Relaxed structures from a DFT study of Zr(NMe2)4 adsorbed on TiN(111), with a full layer of NH in the places of the next N

They can include metastable forms and reference structures, such as a clean host or a free molecule. Learned potentials proposed many of the starting structures, and made any amorphous part.

A slab (C8H43N80O19Ti76Zr), relaxed in r2SCAN+rVV10 with the first 76 atoms held:
227
Lattice="13.0203 0 0 -6.5102 11.2759 0 0 0 34" pbc="T T F"
O 1.713 0.198 5
O 6.853 0.791 5
O 11.992 1.385 5
O 4.112 1.978 5
O 9.251 2.572 5
O 1.371 3.165 5
O 6.51 3.759 5
O -1.371 4.352 5
O 3.769 4.946 5
O 8.909 5.539 5
O 1.028 6.133 5
O 6.168 6.726 5
O -1.713 7.319 5
O 3.426 7.913 5
O -4.454 8.506 5
O 0.685 9.1 5
O 5.825 9.693 5
O -2.056 10.287 5
O 3.084 10.88 5
Ti 3.426 0.396 5.95
Ti 8.566 0.989 5.95
Ti 0.685 1.583 5.95
Ti 5.825 2.176 5.95
Ti 10.964 2.769 5.95
Ti 3.084 3.363 5.95
Ti 8.223 3.957 5.95
Ti 0.343 4.55 5.95
Ti 5.482 5.143 5.95
Ti -2.398 5.737 5.95
Ti 2.741 6.33 5.95
Ti 7.881 6.924 5.95
Ti 0 7.517 5.95
Ti 5.14 8.111 5.95
Ti -2.741 8.704 5.95
Ti 2.398 9.298 5.95
Ti -5.482 9.891 5.95
Ti -0.343 10.485 5.95
Ti 4.797 11.078 5.95
N 0 0 7.17
N 5.14 0.594 7.17
N 10.279 1.187 7.17
N 2.398 1.78 7.17
N 7.538 2.374 7.17
N -0.343 2.967 7.17
N 4.797 3.561 7.17
N 9.937 4.154 7.17
N 2.056 4.748 7.17
N 7.195 5.341 7.17
N -0.685 5.935 7.17
N 4.454 6.528 7.17
N -3.426 7.122 7.17
N 1.713 7.715 7.17
N 6.853 8.309 7.17
N -1.028 8.902 7.17
N 4.112 9.495 7.17
N -3.769 10.089 7.17
N 1.371 10.682 7.17
Ti 1.713 0.198 8.389
Ti 6.853 0.791 8.389
Ti 11.992 1.385 8.389
Ti 4.112 1.978 8.389
Ti 9.251 2.572 8.389
Ti 1.371 3.165 8.389
Ti 6.51 3.759 8.389
Ti -1.371 4.352 8.389
Ti 3.769 4.946 8.389
Ti 8.909 5.539 8.389
Ti 1.028 6.133 8.389
Ti 6.168 6.726 8.389
Ti -1.713 7.319 8.389
Ti 3.426 7.913 8.389
Ti -4.454 8.506 8.389
Ti 0.685 9.1 8.389
Ti 5.825 9.693 8.389
Ti -2.056 10.287 8.389
Ti 3.084 10.88 8.389
N 3.427 0.396 9.61
N 8.568 0.99 9.608
N 0.686 1.583 9.61
N 5.825 2.178 9.608
N 10.965 2.77 9.61
N 3.084 3.363 9.61
N 8.224 3.957 9.609
N 0.343 4.55 9.61
N 5.482 5.144 9.61
N -2.398 5.737 9.61
N 2.742 6.331 9.61
N 7.882 6.924 9.609
N 0.001 7.517 9.61
N 5.14 8.111 9.609
N -2.74 8.704 9.609
N 2.399 9.298 9.61
N -5.481 9.892 9.609
N -0.342 10.484 9.608
N 4.798 11.079 9.61
Ti 0.002 0 10.835
Ti 5.143 0.594 10.827
Ti 10.284 1.188 10.834
Ti 2.401 1.781 10.832
Ti 7.54 2.374 10.828
Ti -0.341 2.966 10.833
Ti 4.797 3.563 10.834
Ti 9.938 4.154 10.831
Ti 2.06 4.748 10.833
Ti 7.198 5.341 10.83
Ti -0.685 5.937 10.833
Ti 4.457 6.529 10.834
Ti -3.425 7.123 10.834
Ti 1.715 7.717 10.831
Ti 6.855 8.309 10.828
Ti -1.026 8.901 10.833
Ti 4.113 9.495 10.83
Ti -3.767 10.091 10.83
Ti 1.373 10.684 10.827
N 6.854 0.792 12.044
N 4.11 1.98 12.05
N 9.254 2.574 12.05
N 6.513 3.761 12.048
N 1.028 6.135 12.05
N 6.168 6.726 12.049
N -4.453 8.507 12.049
N 0.687 9.098 12.049
N 5.825 9.694 12.049
N -2.057 10.288 12.048
N 3.085 10.878 12.049
N 1.715 0.199 12.051
N 11.993 1.385 12.056
N 1.373 3.165 12.052
N -1.371 4.351 12.05
N 3.77 4.946 12.055
N 8.91 5.537 12.05
N -1.712 7.319 12.055
N 3.426 7.914 12.05
Ti 3.429 0.396 13.284
Ti 8.563 0.99 13.27
Ti 0.685 1.583 13.287
Ti 5.827 2.174 13.271
Ti 10.969 2.77 13.294
Ti 3.081 3.369 13.297
Ti 8.224 3.957 13.285
Ti 0.344 4.551 13.277
Ti 5.481 5.145 13.287
Ti -2.397 5.739 13.285
Ti 2.743 6.331 13.283
Ti 7.876 6.923 13.276
Ti 0 7.513 13.296
Ti 5.143 8.117 13.276
Ti -2.739 8.703 13.287
Ti 2.399 9.299 13.286
Ti -5.476 9.887 13.275
Ti -0.34 10.489 13.268
Ti 4.8 11.08 13.288
N 10.273 1.185 14.347
N 4.803 3.556 14.347
N -1.025 8.911 14.344
N 5.143 0.594 14.351
N 2.4 1.78 14.36
N 7.538 2.372 14.351
N -0.341 2.971 14.356
N 9.938 4.154 14.36
N 2.052 4.749 14.353
N 7.195 5.342 14.358
N -0.682 5.932 14.354
N 4.456 6.532 14.353
N -3.429 7.121 14.353
N 1.714 7.715 14.36
N 6.854 8.309 14.353
N 4.113 9.496 14.358
N -3.767 10.088 14.357
N 1.37 10.684 14.351
N -6.506 11.273 14.354
H 5.156 0.593 15.365
H 10.213 1.169 15.358
H 2.403 1.781 15.375
H 7.536 2.363 15.366
H -0.273 2.981 15.371
H 4.845 3.514 15.358
H 9.951 4.154 15.375
H 1.998 4.827 15.366
H 7.197 5.342 15.372
H -0.714 5.863 15.369
H 4.48 6.582 15.366
H -3.486 7.114 15.366
H 1.722 7.694 15.375
H 6.857 8.305 15.368
H -0.994 8.974 15.354
H 4.118 9.493 15.373
H -3.764 10.084 15.372
H 1.368 10.689 15.365
H -6.465 11.214 15.366
H 11.881 1.206 16.601
H 3.968 4.915 16.629
H -1.794 7.585 16.603
H 3.165 3.407 17.042
H -0.104 7.655 17.09
H 10.891 2.544 17.173
H -3.137 5.524 17.2
H 1.298 1.141 17.255
H 2.914 7.078 17.314
C 3.402 4.404 17.421
C -1.099 7.347 17.42
C 11.691 1.859 17.463
N 2.197 5.131 17.749
N -1.122 5.937 17.727
N -0.141 2.591 17.836
C 0.964 1.703 18.141
C -2.456 5.485 18.066
C 2.501 6.49 18.15
H 11.328 1.23 18.29
H 4.069 4.299 18.292
Zr 0.287 4.546 18.284
H -1.386 7.961 18.29
H -2.441 4.444 18.418
H 1.831 2.266 18.515
H 1.599 7.014 18.491
H 0.698 0.971 18.919
H -2.901 6.086 18.873
H 3.229 6.526 18.975
H 0.001 6.741 20.323
N 0.187 4.646 20.352
H 0.317 2.593 20.762
C 0.086 5.916 21.037
C 0.258 3.549 21.287
H -0.802 5.958 21.687
H 0.963 6.116 21.674
H -0.63 3.513 21.939
H 1.136 3.624 21.948

A slab (C8H43N80O19Ti76Zr), relaxed in r2SCAN+rVV10 with the first 76 atoms held:
227
Lattice="13.0203 0 0 -6.5102 11.2759 0 0 0 34" pbc="T T F"
O 1.713 0.198 5
O 6.853 0.791 5
O 11.992 1.385 5
O 4.112 1.978 5
O 9.251 2.572 5
O 1.371 3.165 5
O 6.51 3.759 5
O -1.371 4.352 5
O 3.769 4.946 5
O 8.909 5.539 5
O 1.028 6.133 5
O 6.168 6.726 5
O -1.713 7.319 5
O 3.426 7.913 5
O -4.454 8.506 5
O 0.685 9.1 5
O 5.825 9.693 5
O -2.056 10.287 5
O 3.084 10.88 5
Ti 3.426 0.396 5.95
Ti 8.566 0.989 5.95
Ti 0.685 1.583 5.95
Ti 5.825 2.176 5.95
Ti 10.964 2.769 5.95
Ti 3.084 3.363 5.95
Ti 8.223 3.957 5.95
Ti 0.343 4.55 5.95
Ti 5.482 5.143 5.95
Ti -2.398 5.737 5.95
Ti 2.741 6.33 5.95
Ti 7.881 6.924 5.95
Ti 0 7.517 5.95
Ti 5.14 8.111 5.95
Ti -2.741 8.704 5.95
Ti 2.398 9.298 5.95
Ti -5.482 9.891 5.95
Ti -0.343 10.485 5.95
Ti 4.797 11.078 5.95
N 0 0 7.17
N 5.14 0.594 7.17
N 10.279 1.187 7.17
N 2.398 1.78 7.17
N 7.538 2.374 7.17
N -0.343 2.967 7.17
N 4.797 3.561 7.17
N 9.937 4.154 7.17
N 2.056 4.748 7.17
N 7.195 5.341 7.17
N -0.685 5.935 7.17
N 4.454 6.528 7.17
N -3.426 7.122 7.17
N 1.713 7.715 7.17
N 6.853 8.309 7.17
N -1.028 8.902 7.17
N 4.112 9.495 7.17
N -3.769 10.089 7.17
N 1.371 10.682 7.17
Ti 1.713 0.198 8.389
Ti 6.853 0.791 8.389
Ti 11.992 1.385 8.389
Ti 4.112 1.978 8.389
Ti 9.251 2.572 8.389
Ti 1.371 3.165 8.389
Ti 6.51 3.759 8.389
Ti -1.371 4.352 8.389
Ti 3.769 4.946 8.389
Ti 8.909 5.539 8.389
Ti 1.028 6.133 8.389
Ti 6.168 6.726 8.389
Ti -1.713 7.319 8.389
Ti 3.426 7.913 8.389
Ti -4.454 8.506 8.389
Ti 0.685 9.1 8.389
Ti 5.825 9.693 8.389
Ti -2.056 10.287 8.389
Ti 3.084 10.88 8.389
N 3.428 0.395 9.61
N 8.566 0.989 9.609
N 0.686 1.583 9.609
N 5.826 2.176 9.609
N 10.966 2.77 9.609
N 3.084 3.363 9.61
N 8.224 3.957 9.61
N 0.344 4.55 9.61
N 5.483 5.144 9.609
N -2.397 5.737 9.61
N 2.741 6.33 9.61
N 7.882 6.923 9.61
N 0 7.518 9.611
N 5.141 8.11 9.609
N -2.74 8.704 9.611
N 2.398 9.298 9.609
N -5.481 9.89 9.609
N -0.343 10.485 9.61
N 4.798 11.078 9.609
Ti 0.002 0 10.827
Ti 5.142 0.595 10.832
Ti 10.281 1.187 10.827
Ti 2.401 1.78 10.83
Ti 7.54 2.374 10.831
Ti -0.34 2.969 10.833
Ti 4.799 3.561 10.831
Ti 9.939 4.154 10.831
Ti 2.059 4.747 10.832
Ti 7.196 5.341 10.831
Ti -0.682 5.934 10.834
Ti 4.455 6.528 10.83
Ti -3.426 7.122 10.834
Ti 1.716 7.716 10.832
Ti 6.856 8.307 10.833
Ti -1.026 8.904 10.834
Ti 4.114 9.496 10.828
Ti -3.767 10.089 10.834
Ti 1.371 10.682 10.833
N 1.714 0.197 12.048
N 11.992 1.383 12.046
N 4.112 1.978 12.049
N 9.252 2.572 12.048
N 6.511 3.759 12.049
N 3.77 4.946 12.05
N 3.426 7.913 12.048
N 5.824 9.694 12.046
N 3.086 10.881 12.046
N 6.852 0.79 12.052
N 1.371 3.167 12.051
N -1.368 4.353 12.053
N 8.909 5.54 12.051
N 1.028 6.131 12.053
N 6.17 6.725 12.051
N -1.712 7.32 12.051
N -4.453 8.504 12.054
N 0.684 9.101 12.053
N -2.054 10.286 12.053
Ti 3.429 0.395 13.28
Ti 8.568 0.994 13.276
Ti 0.69 1.578 13.275
Ti 5.828 2.179 13.28
Ti 10.964 2.77 13.278
Ti 3.086 3.361 13.28
Ti 8.225 3.959 13.279
Ti 0.342 4.55 13.296
Ti 5.482 5.144 13.281
Ti -2.391 5.735 13.284
Ti 2.74 6.33 13.282
Ti 7.884 6.925 13.296
Ti -0.001 7.521 13.286
Ti 5.135 8.111 13.275
Ti -2.743 8.699 13.291
Ti 2.4 9.298 13.277
Ti -5.482 9.891 13.277
Ti -0.342 10.485 13.295
Ti 4.798 11.079 13.282
N -0.342 2.957 14.344
N 6.846 8.313 14.345
N 1.379 10.686 14.346
N 0.001 -0.001 14.354
N 5.139 0.595 14.357
N 10.281 1.187 14.354
N 2.4 1.778 14.354
N 7.54 2.375 14.354
N 4.798 3.56 14.356
N 9.937 4.153 14.354
N 2.058 4.747 14.358
N 7.196 5.34 14.358
N -0.685 5.936 14.356
N 4.453 6.528 14.354
N -3.423 7.119 14.358
N 1.714 7.716 14.354
N -1.028 8.9 14.36
N 4.112 9.496 14.353
N -3.77 10.089 14.354
H 5.108 0.642 15.37
H 10.279 1.187 15.369
H 2.397 1.779 15.368
H 7.547 2.371 15.368
H -0.363 2.898 15.354
H 4.801 3.56 15.37
H 9.932 4.165 15.368
H 2.11 4.748 15.371
H 7.185 5.293 15.371
H -0.647 5.996 15.371
H 4.461 6.531 15.369
H -3.38 7.035 15.371
H 1.713 7.717 15.369
H 6.814 8.345 15.356
H -1.077 8.905 15.376
H 4.117 9.49 15.368
H -3.77 10.093 15.368
H 1.438 10.693 15.357
H -6.505 11.275 15.368
H 0.4 4.251 16.658
H 7.627 6.982 16.693
H -0.174 10.716 16.66
H -4.55 8.493 17.011
H -1.306 4.222 17.093
H 1.749 6.309 17.202
H 0.789 9.342 17.199
H -2.627 10.764 17.226
C -0.316 4.519 17.448
H 8.694 4.832 17.369
C 8.232 7.516 17.44
C -0.007 10.027 17.5
N -0.274 5.934 17.727
N -3.585 6.782 17.75
N -1.211 9.301 17.827
C 1.066 6.373 18.064
C -2.315 10.195 18.115
C 9.125 5.434 18.186
H -0.066 3.917 18.337
Zr -1.664 7.35 18.267
H 7.599 7.668 18.33
H 1.064 7.42 18.399
H 0.351 10.623 18.354
H 10.027 4.909 18.524
H -3.193 9.636 18.468
H 1.499 5.779 18.883
H -2.06 10.92 18.902
H 8.411 5.423 19.023
H -1.36 5.167 20.324
N -1.56 7.26 20.334
H -1.703 9.316 20.729
C -1.452 5.997 21.03
C -1.635 8.365 21.261
H -2.328 5.797 21.668
H -0.566 5.968 21.683
H -2.51 8.289 21.926
H -0.745 8.412 21.909

A slab (C8H43N80O19Ti76Zr), relaxed in r2SCAN+rVV10 with the first 76 atoms held:
227
Lattice="13.0203 0 0 -6.5102 11.2759 0 0 0 34" pbc="T T F"
O 1.713 0.198 5
O 6.853 0.791 5
O 11.992 1.385 5
O 4.112 1.978 5
O 9.251 2.572 5
O 1.371 3.165 5
O 6.51 3.759 5
O -1.371 4.352 5
O 3.769 4.946 5
O 8.909 5.539 5
O 1.028 6.133 5
O 6.168 6.726 5
O -1.713 7.319 5
O 3.426 7.913 5
O -4.454 8.506 5
O 0.685 9.1 5
O 5.825 9.693 5
O -2.056 10.287 5
O 3.084 10.88 5
Ti 3.426 0.396 5.95
Ti 8.566 0.989 5.95
Ti 0.685 1.583 5.95
Ti 5.825 2.176 5.95
Ti 10.964 2.769 5.95
Ti 3.084 3.363 5.95
Ti 8.223 3.957 5.95
Ti 0.343 4.55 5.95
Ti 5.482 5.143 5.95
Ti -2.398 5.737 5.95
Ti 2.741 6.33 5.95
Ti 7.881 6.924 5.95
Ti 0 7.517 5.95
Ti 5.14 8.111 5.95
Ti -2.741 8.704 5.95
Ti 2.398 9.298 5.95
Ti -5.482 9.891 5.95
Ti -0.343 10.485 5.95
Ti 4.797 11.078 5.95
N 0 0 7.17
N 5.14 0.594 7.17
N 10.279 1.187 7.17
N 2.398 1.78 7.17
N 7.538 2.374 7.17
N -0.343 2.967 7.17
N 4.797 3.561 7.17
N 9.937 4.154 7.17
N 2.056 4.748 7.17
N 7.195 5.341 7.17
N -0.685 5.935 7.17
N 4.454 6.528 7.17
N -3.426 7.122 7.17
N 1.713 7.715 7.17
N 6.853 8.309 7.17
N -1.028 8.902 7.17
N 4.112 9.495 7.17
N -3.769 10.089 7.17
N 1.371 10.682 7.17
Ti 1.713 0.198 8.389
Ti 6.853 0.791 8.389
Ti 11.992 1.385 8.389
Ti 4.112 1.978 8.389
Ti 9.251 2.572 8.389
Ti 1.371 3.165 8.389
Ti 6.51 3.759 8.389
Ti -1.371 4.352 8.389
Ti 3.769 4.946 8.389
Ti 8.909 5.539 8.389
Ti 1.028 6.133 8.389
Ti 6.168 6.726 8.389
Ti -1.713 7.319 8.389
Ti 3.426 7.913 8.389
Ti -4.454 8.506 8.389
Ti 0.685 9.1 8.389
Ti 5.825 9.693 8.389
Ti -2.056 10.287 8.389
Ti 3.084 10.88 8.389
N 3.428 0.397 9.611
N 8.567 0.989 9.609
N 0.687 1.584 9.61
N 5.825 2.177 9.611
N 10.965 2.769 9.608
N 3.086 3.364 9.612
N 8.224 3.957 9.61
N 0.344 4.55 9.61
N 5.482 5.143 9.611
N -2.397 5.737 9.609
N 2.742 6.33 9.611
N 7.882 6.925 9.609
N 0.001 7.517 9.609
N 5.14 8.11 9.609
N -2.74 8.705 9.609
N 2.398 9.297 9.609
N -5.481 9.891 9.608
N -0.342 10.485 9.61
N 4.797 11.078 9.608
Ti 0.002 -0.001 10.826
Ti 5.142 0.595 10.835
Ti 10.282 1.188 10.832
Ti 2.4 1.782 10.835
Ti 7.542 2.373 10.829
Ti -0.343 2.968 10.83
Ti 4.798 3.561 10.84
Ti 9.942 4.155 10.829
Ti 2.057 4.747 10.835
Ti 7.199 5.344 10.828
Ti -0.682 5.936 10.832
Ti 4.456 6.527 10.835
Ti -3.423 7.123 10.829
Ti 1.714 7.715 10.832
Ti 6.854 8.309 10.832
Ti -1.027 8.901 10.83
Ti 4.112 9.495 10.827
Ti -3.766 10.09 10.831
Ti 1.372 10.683 10.831
N 1.715 0.199 12.048
N 11.992 1.387 12.048
N 9.253 2.57 12.049
N 6.512 3.76 12.048
N 8.909 5.542 12.045
N 3.426 7.913 12.049
N -4.452 8.507 12.049
N 0.686 9.098 12.049
N 5.825 9.695 12.045
N 3.083 10.879 12.048
N 6.855 0.792 12.051
N 4.112 1.98 12.059
N 1.375 3.167 12.053
N -1.371 4.351 12.051
N 3.77 4.944 12.059
N 1.029 6.132 12.051
N 6.169 6.724 12.052
N -1.713 7.32 12.05
N -2.056 10.286 12.05
Ti 3.43 0.399 13.288
Ti 8.563 0.987 13.287
Ti 0.68 1.585 13.272
Ti 5.832 2.173 13.289
Ti 10.96 2.772 13.292
Ti 3.095 3.365 13.31
Ti 8.221 3.954 13.268
Ti 0.339 4.548 13.278
Ti 5.489 5.151 13.293
Ti -2.4 5.738 13.278
Ti 2.741 6.328 13.284
Ti 7.881 6.928 13.284
Ti 0.001 7.515 13.285
Ti 5.14 8.116 13.277
Ti -2.742 8.705 13.285
Ti 2.402 9.295 13.282
Ti -5.479 9.899 13.275
Ti -0.34 10.478 13.275
Ti 4.799 11.076 13.273
N 5.144 0.587 14.35
N 9.931 4.158 14.347
N 6.852 8.318 14.34
N 0 0.001 14.35
N 10.279 1.184 14.351
N 2.394 1.778 14.356
N 7.538 2.374 14.357
N -0.343 2.966 14.356
N 4.807 3.563 14.357
N 2.053 4.748 14.36
N 7.2 5.339 14.358
N -0.686 5.934 14.354
N 4.457 6.534 14.355
N -3.428 7.119 14.358
N 1.715 7.714 14.357
N -1.027 8.901 14.355
N 4.114 9.496 14.354
N -3.77 10.091 14.356
N 1.372 10.678 14.353
H 13.017 -0.001 15.365
H 5.172 0.568 15.362
H 10.302 1.125 15.362
H 2.313 1.752 15.366
H 7.614 2.419 15.371
H -0.338 2.965 15.371
H 4.968 3.576 15.361
H 9.892 4.186 15.36
H 2.003 4.748 15.373
H 7.305 5.338 15.368
H -0.692 5.928 15.368
H 4.434 6.552 15.369
H -3.412 7.096 15.373
H 1.714 7.715 15.371
H 6.844 8.357 15.351
H -1.026 8.898 15.37
H 4.116 9.496 15.369
H -3.771 10.087 15.371
H 1.35 10.655 15.367
H 3.949 2.118 16.535
H 10.413 2.613 16.74
H 3.715 4.734 16.759
H 6.314 6.722 16.83
H 8.68 0.741 16.886
H 7.868 7.545 16.944
H 5.18 1.357 17.546
C 4.46 2.178 17.506
C 7.109 7 17.528
C 9.975 3.002 17.671
N 5.129 3.447 17.687
H 10.1 4.088 17.659
C 4.197 4.558 17.733
C 8.387 1.216 17.835
N 8.578 2.649 17.8
H 7.334 0.967 18.009
H 4.713 5.489 18.007
N 7.683 5.836 18.158
H 3.712 2.005 18.295
H 6.695 7.71 18.263
Zr 7.028 3.885 18.35
H -3.398 6.639 18.446
H 10.573 2.599 18.505
H 3.403 4.395 18.478
H 8.972 0.746 18.641
C 8.791 6.198 19.019
H 9.187 5.321 19.544
H 8.494 6.928 19.787
N 6.921 3.475 20.375
H 4.855 3.832 20.518
H 8.955 3.011 20.598
C 8.052 3.124 21.203
C 5.706 3.571 21.154
H 7.887 2.171 21.731
H 5.466 2.62 21.654
H 5.782 4.337 21.942
H 8.254 3.885 21.973

A slab (C8H43N80O19Ti76Zr), relaxed in r2SCAN+rVV10 with the first 76 atoms held:
227
Lattice="13.0203 0 0 -6.5102 11.2759 0 0 0 34" pbc="T T F"
O 1.713 0.198 5
O 6.853 0.791 5
O 11.992 1.385 5
O 4.112 1.978 5
O 9.251 2.572 5
O 1.371 3.165 5
O 6.51 3.759 5
O -1.371 4.352 5
O 3.769 4.946 5
O 8.909 5.539 5
O 1.028 6.133 5
O 6.168 6.726 5
O -1.713 7.319 5
O 3.426 7.913 5
O -4.454 8.506 5
O 0.685 9.1 5
O 5.825 9.693 5
O -2.056 10.287 5
O 3.084 10.88 5
Ti 3.426 0.396 5.95
Ti 8.566 0.989 5.95
Ti 0.685 1.583 5.95
Ti 5.825 2.176 5.95
Ti 10.964 2.769 5.95
Ti 3.084 3.363 5.95
Ti 8.223 3.957 5.95
Ti 0.343 4.55 5.95
Ti 5.482 5.143 5.95
Ti -2.398 5.737 5.95
Ti 2.741 6.33 5.95
Ti 7.881 6.924 5.95
Ti 0 7.517 5.95
Ti 5.14 8.111 5.95
Ti -2.741 8.704 5.95
Ti 2.398 9.298 5.95
Ti -5.482 9.891 5.95
Ti -0.343 10.485 5.95
Ti 4.797 11.078 5.95
N 0 0 7.17
N 5.14 0.594 7.17
N 10.279 1.187 7.17
N 2.398 1.78 7.17
N 7.538 2.374 7.17
N -0.343 2.967 7.17
N 4.797 3.561 7.17
N 9.937 4.154 7.17
N 2.056 4.748 7.17
N 7.195 5.341 7.17
N -0.685 5.935 7.17
N 4.454 6.528 7.17
N -3.426 7.122 7.17
N 1.713 7.715 7.17
N 6.853 8.309 7.17
N -1.028 8.902 7.17
N 4.112 9.495 7.17
N -3.769 10.089 7.17
N 1.371 10.682 7.17
Ti 1.713 0.198 8.389
Ti 6.853 0.791 8.389
Ti 11.992 1.385 8.389
Ti 4.112 1.978 8.389
Ti 9.251 2.572 8.389
Ti 1.371 3.165 8.389
Ti 6.51 3.759 8.389
Ti -1.371 4.352 8.389
Ti 3.769 4.946 8.389
Ti 8.909 5.539 8.389
Ti 1.028 6.133 8.389
Ti 6.168 6.726 8.389
Ti -1.713 7.319 8.389
Ti 3.426 7.913 8.389
Ti -4.454 8.506 8.389
Ti 0.685 9.1 8.389
Ti 5.825 9.693 8.389
Ti -2.056 10.287 8.389
Ti 3.084 10.88 8.389
N 3.428 0.396 9.609
N 8.567 0.99 9.609
N 0.686 1.584 9.609
N 5.825 2.177 9.609
N 10.965 2.77 9.61
N 3.085 3.364 9.61
N 8.225 3.957 9.61
N 0.343 4.551 9.611
N 5.482 5.143 9.61
N -2.397 5.737 9.611
N 2.742 6.33 9.611
N 7.882 6.924 9.609
N 0.001 7.517 9.61
N 5.139 8.111 9.609
N -2.74 8.704 9.609
N 2.399 9.298 9.61
N -5.481 9.891 9.608
N -0.342 10.485 9.609
N 4.797 11.079 9.609
Ti 5.142 0.595 10.828
Ti 10.282 1.188 10.831
Ti 2.402 1.781 10.829
Ti 7.54 2.373 10.83
Ti -0.342 2.969 10.834
Ti 4.798 3.562 10.837
Ti 9.94 4.155 10.836
Ti 2.06 4.747 10.832
Ti 7.197 5.341 10.827
Ti -0.684 5.936 10.836
Ti 4.457 6.529 10.832
Ti -3.424 7.122 10.832
Ti 1.716 7.717 10.831
Ti 6.855 8.309 10.829
Ti -1.026 8.902 10.832
Ti 4.113 9.497 10.83
Ti -3.768 10.09 10.828
Ti 1.373 10.682 10.833
Ti -6.51 11.274 10.828
N 1.715 0.195 12.045
N 6.854 0.793 12.048
N 11.991 1.385 12.049
N 1.374 3.167 12.05
N 6.511 3.76 12.05
N 1.03 6.133 12.05
N 6.168 6.725 12.047
N 3.426 7.914 12.049
N -4.454 8.507 12.048
N 5.826 9.694 12.048
N -2.056 10.287 12.046
N 4.111 1.979 12.052
N 9.254 2.571 12.052
N -1.37 4.354 12.058
N 3.768 4.944 12.056
N 8.91 5.539 12.05
N -1.713 7.319 12.054
N 0.689 9.099 12.051
N 3.085 10.88 12.051
Ti 3.431 0.394 13.277
Ti 8.569 0.993 13.281
Ti 0.687 1.578 13.266
Ti 5.827 2.173 13.279
Ti 10.966 2.772 13.292
Ti 3.08 3.364 13.3
Ti 8.219 3.958 13.279
Ti 0.341 4.55 13.287
Ti 5.481 5.144 13.286
Ti -2.392 5.739 13.297
Ti 2.742 6.324 13.285
Ti 7.877 6.922 13.275
Ti 0.003 7.524 13.283
Ti 5.142 8.116 13.274
Ti -2.742 8.702 13.282
Ti 2.4 9.297 13.289
Ti -5.479 9.89 13.282
Ti -0.337 10.489 13.273
Ti 4.799 11.08 13.283
N 2.395 1.772 14.346
N -0.335 2.962 14.347
N 4.458 6.534 14.347
N -1.027 8.907 14.344
N 0.004 0.001 14.352
N 5.142 0.591 14.353
N 10.281 1.187 14.359
N 7.538 2.374 14.354
N 4.8 3.558 14.356
N 9.933 4.154 14.356
N 2.053 4.747 14.364
N 7.196 5.342 14.356
N -0.68 5.937 14.363
N -3.431 7.122 14.353
N 1.716 7.712 14.357
N 6.853 8.308 14.351
N 4.114 9.495 14.356
N -3.766 10.088 14.355
N 1.371 10.684 14.354
H 5.143 0.591 15.367
H 10.274 1.177 15.374
H 2.359 1.716 15.357
H 7.54 2.372 15.369
H -0.277 2.917 15.357
H 4.837 3.544 15.37
H 9.894 4.155 15.369
H 1.987 4.755 15.38
H 7.196 5.342 15.371
H -0.608 6.023 15.374
H 4.48 6.59 15.358
H -3.482 7.106 15.365
H 1.738 7.663 15.37
H 6.854 8.306 15.365
H -1.039 8.98 15.354
H 4.122 9.495 15.371
H -3.765 10.086 15.37
H 1.376 10.697 15.369
H -6.502 11.273 15.367
H -1.915 7.667 16.61
H 3.006 2.97 16.732
H 3.821 5.232 16.681
H 0.46 8.662 16.736
H -1.267 4.243 16.765
H 11.521 2.548 17.204
C -1.64 3.581 17.563
H 10.294 3.755 17.636
C -1.747 7.338 17.645
C 2.51 3.169 17.695
C 3.351 5.396 17.663
H 3.103 6.461 17.73
H 1.613 2.546 17.75
N 2.173 4.571 17.825
H -2.343 6.434 17.803
C 0.462 8.271 17.764
N -0.347 7.08 17.908
H 1.505 8.069 18.034
H -2.145 8.12 18.311
H 4.11 5.182 18.433
H 0.109 9.079 18.425
H 3.203 2.837 18.487
Zr 0.432 5.325 18.671
N -0.961 3.83 18.815
H 11.741 1.921 19.661
C -1.431 2.987 19.887
H 10.514 3.127 20.074
N 1.013 5.806 20.581
H 2.304 4.152 20.692
H -0.896 3.218 20.809
H -0.125 7.554 20.785
C 1.991 5.01 21.294
C 0.599 6.961 21.347
H 2.892 5.592 21.54
H 1.451 7.612 21.596
H 1.586 4.624 22.241
H 0.129 6.669 22.299

The free adsorbate (C8H24N4Zr), relaxed in r2SCAN+rVV10:
37
C8H24N4Zr
Zr -0.013 -0.026 -0.045
C -2.759 0.96 -0.388
N -1.416 1.228 -0.863
C -1.355 2.378 -1.731
H -3.18 1.811 0.168
H -3.45 0.728 -1.213
H -2.766 0.096 0.291
H -1.979 2.244 -2.628
H -0.328 2.549 -2.056
H -1.711 3.29 -1.227
C -0.068 -0.955 2.988
N -0.141 0.109 2.015
C -0.387 1.392 2.636
H -0.999 -1.042 3.571
H 0.105 -1.917 2.499
H 0.748 -0.794 3.71
H -0.476 2.179 1.88
H 0.426 1.68 3.321
H -1.319 1.393 3.222
C 0.734 -2.863 -0.298
N -0.324 -1.953 -0.685
C -1.35 -2.592 -1.47
H 1.511 -2.336 0.273
H 1.23 -3.316 -1.17
H 0.366 -3.684 0.337
H -2.122 -1.871 -1.745
H -0.946 -3.021 -2.4
H -1.833 -3.414 -0.921
C 2.522 0.099 -1.815
N 1.838 0.639 -0.66
C 2.657 1.592 0.055
H 1.893 -0.634 -2.329
H 2.776 0.885 -2.541
H 3.463 -0.402 -1.538
H 2.128 1.977 0.93
H 3.597 1.141 0.408
H 2.928 2.45 -0.579
